Relaxed structures: amorphous Si60B40 oxynitride with 46% N

A learned potential made each cell by melting and quenching, and DFT then relaxed it at 0 K.

A cell of the glass, with its volume free (B16N28O32Si25), relaxed in r2SCAN+rVV10:
101
Lattice="10.9014 0 0 0 10.9014 0 0 0 10.9014" pbc="T T T"
O 5.239 10.015 0.06
Si 10.045 5.745 0.223
O 7.414 8.485 0.327
B 1.893 1.38 0.435
O 8.491 6.118 0.419
Si 6.823 10 0.444
N 5.872 6.26 0.822
Si 7.359 7.036 1.067
N 2.102 2.405 1.203
O 3.734 8.322 1.237
O 4.81 4.126 1.288
N 1.406 9.213 1.307
B 2.427 8.191 1.608
B 5.34 5.312 1.766
N 10.762 5.472 1.824
O 9.637 9.909 1.809
O 7.093 10.4 1.981
N 8.964 3.744 2.162
O 2.076 7.031 2.202
B 2.445 3.087 2.254
Si 0.162 9.474 2.481
B 10.187 4.317 2.553
O 7.442 7.025 2.691
Si 0.635 6.655 2.868
Si 8.41 10.165 2.882
B 8.131 3.338 3.057
O 5.337 5.563 3.102
N 2.659 3.792 3.374
N 10.725 8.037 3.39
O 0.485 10.674 3.565
O 10.86 3.792 3.698
Si 6.343 6.662 3.834
N 8.846 0.575 3.899
O 8.343 8.933 3.959
N 7.281 2.955 4.051
N 6.017 0.522 4.259
Si 1.315 4.41 4.345
O 1.082 5.982 4.288
O 5.521 7.923 4.408
Si 7.445 1.275 4.581
O 3.41 1.633 4.619
Si 10.311 0.135 4.786
Si 3.442 3.242 4.839
Si 9.619 8.276 4.791
Si 4.514 0.466 4.856
N 3.967 9.747 5.047
N 6.92 5.665 5.075
Si 6.496 4.005 5.187
B 5.292 9.001 5.198
O 4.914 3.674 5.298
O 10.782 1.439 5.637
N 2.219 4.054 5.777
N 9.22 6.914 5.817
N 10.207 9.586 5.754
O 6.287 9.401 6.126
Si 8.158 5.516 6.277
N 7.663 1.166 6.35
Si 2.911 9.57 6.422
O 4.937 0.745 6.533
N 7.422 3.888 6.612
O 2.416 0.205 6.73
Si 6.476 10.897 6.741
N 1.558 8.742 7.131
Si 10.749 1.587 7.272
B 9.513 6.925 7.27
Si 8.015 2.506 7.42
Si 2.113 4.754 7.372
O 3.966 8.713 7.387
Si 10.823 9.411 7.493
B 2.438 1.227 7.621
O 0.566 4.826 7.737
O 10.423 0.12 7.83
O 1.338 2.012 7.806
N 9.678 2.836 7.767
N 8.995 5.631 7.777
B 4.801 0.823 7.963
N 2.833 6.253 8.121
N 9.962 7.97 8.061
Si 2.714 7.995 8.221
N 6.012 0.228 8.424
N 3.626 1.499 8.394
Si 10.046 4.421 8.408
N 3.161 3.965 8.464
O 7.413 2.114 8.909
B 3.71 2.79 9.036
B 3.517 5.279 8.961
B 6.981 0.873 9.313
B 10.495 8.029 9.425
N 0.161 9.309 9.517
N 2.8 8.888 9.761
O 5.066 7.607 9.873
O 10.173 4.502 10.049
N 4.335 5.306 10.118
O 4.393 2.859 10.235
O 7.496 0.245 10.402
O 10.696 7.039 10.388
O 1.69 0.415 10.546
B 5.118 6.409 10.536
Si 1.423 9.618 10.508
Si 4.245 8.777 10.657
B 4.532 4.071 10.846

A cell of the glass, with its volume free (B17N27O33Si24), relaxed in r2SCAN+rVV10:
101
Lattice="10.9121 0 0 0 10.9121 0 0 0 10.9121" pbc="T T T"
N 1.89 5.458 0.251
N 6.988 4.115 0.353
Si 3.231 4.426 0.501
O 0.541 1.726 0.569
Si 2.162 1.75 0.676
Si 9.623 6.419 0.716
B 5.892 4.937 0.763
B 8.176 8.636 0.877
O 9.508 3.35 1.06
O 6.834 8.805 1.155
Si 10.811 8.929 1.308
O 3.985 9.732 1.324
N 0.139 7.23 1.406
Si 10.215 2.012 1.559
Si 8.135 4 1.639
O 9.042 0.884 1.706
Si 1.519 6.232 1.723
N 9.174 9.209 1.713
N 8.495 5.69 1.826
N 5.907 5.769 1.993
N 3.592 4.29 2.224
O 3.028 6.771 2.223
N 2.673 1.938 2.276
B 7.25 6.276 2.386
O 0.691 9.701 2.486
O 0.872 5.084 2.748
Si 8.811 10.543 2.711
Si 4.292 5.791 2.758
Si 6.685 8.765 2.802
B 3.149 3.147 2.938
N 7.518 3.214 2.948
Si 3.967 9.656 2.945
O 10.837 2.144 3.038
O 7.361 7.359 3.243
O 5.188 8.701 3.344
O 7.352 10.162 3.312
O 4.041 0.185 3.689
O 2.708 8.985 3.697
Si 2.784 1.209 3.827
B 6.962 2.581 3.924
Si 1.264 9.645 4.014
O 9.757 10.772 4.023
B 0.962 5.218 4.098
Si 10.756 1.128 4.287
N 3.114 2.802 4.422
O 4.438 5.9 4.363
N 1.397 0.395 4.479
O 1.562 6.361 4.522
N 6.388 1.863 4.914
N 0.779 4.171 5.073
O 9.155 4.677 5.102
N 0.723 8.502 5.188
B 1.817 7.459 5.265
O 10.047 2.008 5.418
B 10.428 7.84 5.442
Si 2.276 3.597 5.686
Si 10.207 3.611 5.68
N 9.482 7.033 5.698
B 8.75 5.828 5.798
Si 4.008 6.191 5.907
O 2.968 7.494 5.989
Si 6.837 1.812 6.442
N 3.137 4.833 6.531
O 7.671 5.593 6.593
O 5.282 6.527 6.814
O 7.993 2.816 6.899
N 1.65 2.669 7.056
N 10.201 3.577 7.454
O 6.261 0.848 7.579
B 2.668 1.971 7.673
Si 6.566 6.012 7.681
B 0.706 3.633 7.803
B 8.938 3.1 7.886
B 2.755 4.964 7.933
N 3.723 1.421 8.118
N 1.388 4.681 8.484
O 0.647 9.918 8.498
N 6.074 4.624 8.67
N 7.13 7.199 8.7
Si 5.156 1.012 8.834
O 3.668 5.45 8.809
N 8.453 2.778 9.242
O 1.05 7.242 9.194
B 4.848 5.008 9.386
N 9.748 0.465 9.507
B 9.077 1.551 9.493
Si 1.322 8.802 9.53
B 10.728 10.373 9.581
Si 6.863 3.421 9.715
B 7.874 7.387 9.714
O 5.843 2.15 9.771
Si 0.89 5.725 9.798
O 4.972 10.614 9.805
O 2.902 8.946 9.904
O 10.254 5.545 10.369
N 0.265 9.509 10.694
Si 3.683 10.141 10.688
O 2.639 0.444 10.806
O 2.805 3 10.778
N 4.73 4.958 10.81
N 8.647 7.653 10.825

A cell of the glass, with its volume free (B16N28O32Si25), relaxed in r2SCAN+rVV10:
101
Lattice="10.8829 0 0 0 10.8829 0 0 0 10.8829" pbc="T T T"
O 2.1 0.224 0.079
O 3.209 5.116 0.053
N 4.212 1.67 0.264
B 4.331 5.748 0.381
O 8.379 9.677 0.375
O 1.216 2.588 0.53
Si 9.931 10.342 0.482
Si 10.417 2.287 0.648
N 5.894 10.172 0.574
O 0.466 6.573 0.729
B 7.09 9.296 0.661
B 5.872 6.932 0.777
N 0.35 9.273 1.036
N 6.888 7.858 1.121
N 10.058 0.841 1.323
O 9.774 3.659 1.32
O 4.488 6.81 1.389
Si 1.785 10.149 1.38
N 3.153 9.101 1.589
B 4.474 1.872 1.667
Si 0.1 7.793 1.782
Si 4.686 9.982 1.831
O 9.411 7.733 1.98
O 4.813 3.125 2.077
O 7.956 5.575 2.1
Si 7.972 7.162 2.294
Si 8.634 4.08 2.423
N 4.518 0.689 2.482
O 1.64 0.165 2.74
Si 3.761 7.816 2.688
N 7.543 2.924 2.8
N 5.064 8.88 3.099
Si 6.011 3.237 3.192
O 0.89 7.665 3.168
O 9.575 4.583 3.741
O 5.8 4.824 3.74
O 7.687 7.782 3.825
N 3.468 6.803 3.951
Si 4.624 0.77 4.17
Si 1.71 0 4.349
B 0.558 8.396 4.34
N 5.193 2.341 4.509
B 5.302 9.145 4.475
O 1.524 9.32 4.729
B 9.936 3.903 4.775
Si 8.681 8.589 4.844
N 5.769 10.502 4.774
O 3.203 0.422 4.861
N 10.218 8.277 5.004
O 0.66 0.96 5.096
B 4.192 6.996 5.098
Si 5.558 4.791 5.286
N 4.93 8.221 5.538
B 6.873 10.744 5.618
N 10.262 3.277 5.843
N 7.918 9.704 5.862
Si 5.707 2.292 6.113
N 4.568 5.813 6.05
Si 0.451 2.094 6.253
N 6.483 3.815 6.264
N 6.877 1.094 6.392
O 1.93 2.718 6.619
O 4.441 2.285 7.147
Si 5.013 8.559 7.214
O 10.855 1.32 7.596
B 7.636 1.425 7.562
Si 7.955 9.711 7.611
B 6.769 3.857 7.688
Si 2.934 2.178 7.755
Si 4.739 5.743 7.773
N 4.019 9.795 7.828
N 6.311 9.458 7.93
B 2.717 10.241 8.144
N 8.424 0.379 8.178
O 2.489 0.68 8.174
N 7.48 2.724 8.22
O 4.814 7.282 8.191
O 8.777 8.396 8.174
O 3.348 5.153 8.305
B 5.253 10.362 8.326
N 6.116 4.894 8.467
O 1.688 9.378 8.49
Si 9.924 0.939 8.839
B 9.56 7.647 8.928
O 5.383 0.605 9.043
B 0.524 9.439 9.16
N 2.622 2.867 9.307
O 0.031 8.004 9.308
O 1.048 5.264 9.443
Si 2.522 4.54 9.537
O 9.44 6.385 9.478
N 10.52 10.423 9.646
N 9.615 2.278 9.915
Si 7.96 2.742 9.89
B 6.482 4.993 9.867
Si 0.116 6.381 10.076
O 7.516 4.256 10.371
Si 5.648 0.845 10.613
O 6.987 1.738 10.744
Si 2.499 1.802 10.706
N 5.683 5.831 10.77

A cell of the glass, with its volume free (B16N26O31Si23), relaxed in r2SCAN+rVV10:
96
Lattice="10.4942 0 0 0 10.4942 0 0 0 10.4942" pbc="T T T"
B 1.629 2.577 0.038
O 9.451 8.171 0.013
N 3.08 2.088 0.051
O 10 5.702 0.296
Si 2.686 6.52 0.316
N 7.87 10.233 0.424
O 0.719 10.42 0.361
Si 1.804 9.26 0.635
N 1.214 3.668 0.869
N 5.584 9.1 0.999
B 8.423 0.785 1.139
B 2.576 4.469 1.178
B 6.837 9.707 1.342
Si 10.456 4.595 1.579
Si 3.777 2.155 1.651
O 8.995 4.021 1.823
N 2.251 5.893 1.779
N 8.807 1.652 1.971
O 5.387 2.079 2.01
N 3.313 3.683 2.195
B 8.323 2.926 2.292
O 1.911 9.145 2.256
O 3.02 0.991 2.505
Si 5.405 8.749 2.672
N 6.863 9.662 2.772
B 5.91 2.837 3.091
O 7.215 3.18 3.073
N 0.334 5.475 3.085
B 1.783 5.762 3.092
O 5.718 7.23 3.153
O 8.265 6.234 3.328
Si 2.73 10.119 3.295
O 4.145 9.317 3.513
Si 3.441 3.95 3.848
Si 9.765 6.477 3.928
O 10.091 8.128 3.925
B 7.469 9.65 4.041
Si 6.995 6.888 4.108
N 5.028 3.291 4.186
N 2.707 5.505 4.213
O 7.812 0.33 4.643
O 0.13 2.364 4.72
N 2.01 0.017 4.834
N 7.595 8.387 4.787
N 2.908 2.719 5.015
B 4.35 2.446 5.148
O 6.483 5.8 5.182
Si 1.574 1.697 5.291
Si 9.238 8.302 5.371
O 2.584 7.884 5.65
N 9.622 6.629 5.723
Si 2.735 6.248 5.762
O 4.989 1.608 5.998
Si 9.96 2.588 6.243
Si 2.364 9.418 6.154
Si 8.026 0.309 6.255
O 4.131 5.823 6.475
N 9.35 9.634 6.455
O 8.559 1.819 6.582
Si 5.746 5.888 6.61
O 9.862 4.137 6.732
O 1.517 5.723 6.707
N 0.821 1.753 6.895
Si 10.396 5.685 6.902
O 3.731 9.952 6.863
N 6.558 10.262 7.035
Si 4.961 0.485 7.148
O 6.149 7.356 7.15
O 1.17 9.437 7.284
B 10.35 9.844 7.486
O 6.277 4.71 7.582
Si 6.468 8.747 7.852
O 2.793 2.054 8.127
B 1.428 1.953 8.155
N 10.133 6.193 8.557
O 7.815 8.537 8.695
N 4.82 1.168 8.775
O 5.229 9.036 8.823
N 9.913 10.304 8.817
Si 6.726 4.279 9.097
B 3.555 1.772 9.236
B 5.91 1.866 9.18
O 8.251 4.762 9.362
N 0.792 1.913 9.471
N 6.861 2.668 9.474
B 9.367 5.387 9.464
B 0.309 0.585 9.706
Si 8.739 9.383 9.698
Si 0.036 7.121 9.971
O 5.769 5.133 10.082
B 4.509 5.629 10.205
Si 4.579 8.695 10.232
N 3.218 4.947 10.312
N 4.223 7.071 10.367
N 1.515 7.716 10.373
O 3.233 9.607 10.442

A cell of the glass, with its volume free (B16N28O32Si25), relaxed in r2SCAN+rVV10:
101
Lattice="10.6435 0 0 0 10.6435 0 0 0 10.6435" pbc="T T T"
N 7.461 6.041 0.11
B 5.941 0.36 0.448
Si 3.476 1.796 0.358
Si 2.453 4.017 0.406
O 10.083 0.538 0.62
N 5.112 1.656 0.838
Si 3.645 9.526 0.77
O 5.217 9.819 0.825
B 8.586 5.895 0.993
O 3.088 5.361 1.123
B 9.836 8.271 1.098
O 7.201 0.48 1.165
N 5.344 4.512 1.29
N 9.463 6.953 1.416
N 2.608 2.701 1.526
Si 5.739 2.909 1.705
O 8.641 4.705 1.672
B 4.208 5.315 1.893
Si 10.277 0.102 2.186
O 10.233 9.097 2.153
O 3.077 9.342 2.289
N 0.054 3.078 2.393
Si 7.424 0.866 2.716
Si 1.423 2.326 2.76
N 1.151 0.58 2.856
N 6.825 2.589 2.928
Si 9.753 4.273 2.86
B 9.472 6.681 2.854
O 8.986 0.646 3.045
O 4.254 5.922 3.106
O 10.348 5.762 3.341
O 8.323 7.097 3.495
Si 2.432 10.269 3.457
O 6.447 10.574 3.639
B 7.273 3.769 3.743
N 3.719 0.664 4.088
N 8.638 3.938 4.146
N 6.529 4.918 4.175
N 2.176 2.691 4.293
B 3.456 2.033 4.504
Si 5.091 5.774 4.516
O 1.919 9.206 4.618
Si 5.234 0.069 4.701
Si 7.516 6.323 4.653
N 6.049 7.086 5.167
N 4.394 2.82 5.285
O 4.846 9.349 5.492
O 4.024 5.228 5.643
B 1.743 8.366 5.59
Si 9.164 3.563 5.694
O 0.106 3.933 5.702
O 8.938 1.965 5.779
Si 1.335 2.881 5.778
O 5.857 1.028 5.871
B 3.659 3.937 5.902
O 8.565 6.433 5.888
B 9.831 0.938 5.96
N 9.362 10.247 6.019
N 0.6 1.338 6.255
B 5.168 2.121 6.283
Si 5.797 8.331 6.32
B 8.247 9.769 6.441
N 1.6 7.498 6.524
N 2.611 3.505 6.854
N 8.363 4.357 7.056
B 8.338 5.784 7.055
N 7.094 9.296 7.079
O 5.037 7.626 7.582
N 5.048 2.485 7.68
Si 0.94 1.245 7.897
Si 1.609 6.71 7.971
O 7.784 2.055 8.134
O 0.603 5.423 8.091
O 7.983 6.554 8.141
N 2.617 1.108 8.232
Si 3.383 2.636 8.173
O 0.454 2.712 8.514
B 4.54 6.723 8.46
Si 8.124 3.584 8.582
N 3.194 6.449 8.745
Si 6.269 2.02 8.815
Si 7.183 9.917 8.799
O 8.722 10.391 8.974
N 0.746 10.607 9.019
Si 0.243 4.203 9.11
O 5.584 6.174 9.332
O 1.358 7.665 9.338
B 2.151 0.293 9.353
Si 7.158 7 9.427
N 6.148 0.46 9.497
O 9.314 4.155 9.507
N 6.676 3.577 9.609
O 6.922 8.541 9.637
B 2.658 7.447 9.716
N 3.334 3.128 9.83
Si 10.013 10.231 9.94
O 1.041 4.501 10.475
Si 6.195 4.918 10.495
O 9.828 8.702 10.453
N 2.899 0.219 10.592
O 3.39 8.124 10.628

A cell of the glass, with its volume free (B16N26O31Si23), relaxed in r2SCAN+rVV10:
96
Lattice="10.6284 0 0 0 10.6284 0 0 0 10.6284" pbc="T T T"
O 3.172 10.03 0.021
Si 5.867 3.735 0.086
N 2.094 5.144 0.205
O 7.017 7.685 0.197
O 9.148 6.311 0.352
Si 0.953 3.845 0.521
N 8.311 0.714 0.63
B 7.055 1.506 0.744
N 9.852 3.733 0.845
Si 8.549 7.761 0.863
O 5.549 9.704 1.068
Si 4.014 10.216 1.387
O 3.513 7.082 1.518
O 5.55 4.155 1.631
Si 2.52 5.817 1.668
O 4.183 1.134 1.868
N 6.821 1.612 2.161
B 10.192 3.086 2.156
N 1.046 3.323 2.213
Si 8.399 0.961 2.33
O 1.113 6.34 2.374
N 8.533 8.169 2.428
N 3.111 4.613 2.782
N 3.582 9.428 2.871
Si 5.369 1.434 2.966
N 9.397 2.229 2.986
Si 4.749 4.204 3.05
Si 3.756 7.755 2.989
B 1.882 3.899 3.225
O 5.219 7.217 3.391
B 8.677 8.971 3.516
N 8.818 10.473 3.53
B 1.273 6.943 3.596
O 4.835 2.735 3.749
O 2.556 7.255 4.008
O 5.47 0.243 4.079
N 5.6 5.01 4.323
O 0.595 0.997 4.442
Si 9.621 1.146 4.357
B 5.728 6.441 4.397
O 0.226 7.198 4.395
Si 4.055 10.127 4.388
O 1.406 4.086 4.543
O 3.084 0.635 4.949
N 8.717 8.295 4.91
B 9.736 7.344 5.126
O 4.077 8.972 5.502
Si 1.699 0.985 5.614
N 6.199 7.073 5.603
O 7.074 3.044 5.799
B 1.292 3.62 5.813
Si 5.777 4.052 5.778
N 8.995 1.431 5.971
Si 7.377 8.187 5.971
O 1.816 2.469 6.255
O 4.382 3.354 6.403
N 9.685 6.476 6.374
B 7.705 2.008 6.485
B 10.403 5.39 6.617
O 6.882 9.683 6.563
B 5.34 6.605 6.712
N 0.962 0.084 6.846
B 3.777 8.583 6.789
N 0.461 4.267 6.869
N 5.453 5.23 7.065
O 4.329 7.388 7.199
Si 10.004 0.756 7.256
B 4.242 4.444 7.267
B 9.264 7.248 7.604
N 7.969 7.8 7.599
O 7.184 1.588 7.704
N 2.951 9.299 7.755
B 1.653 9.901 7.822
O 3.115 4.746 7.995
Si 7.738 9.487 7.954
N 9.302 10.094 8.052
O 10.116 2.029 8.255
Si 0.138 3.472 8.463
O 10.273 7.555 8.467
N 4.661 0.599 8.619
Si 6.164 1.087 8.929
O 9.621 4.528 9.027
Si 10.203 9.067 9.126
O 1.039 9.709 9.07
Si 3.888 9.866 9.122
O 4.898 8.566 9.416
N 1.451 3.246 9.548
Si 2.882 4.293 9.544
N 7.109 10.106 9.485
O 4.447 3.982 9.943
N 6.332 2.111 10.327
O 7.253 4.554 10.361
Si 6.096 8.903 10.406
B 8.366 10.228 10.429
Si 8.869 4.787 10.505
N 9.256 9.068 10.508
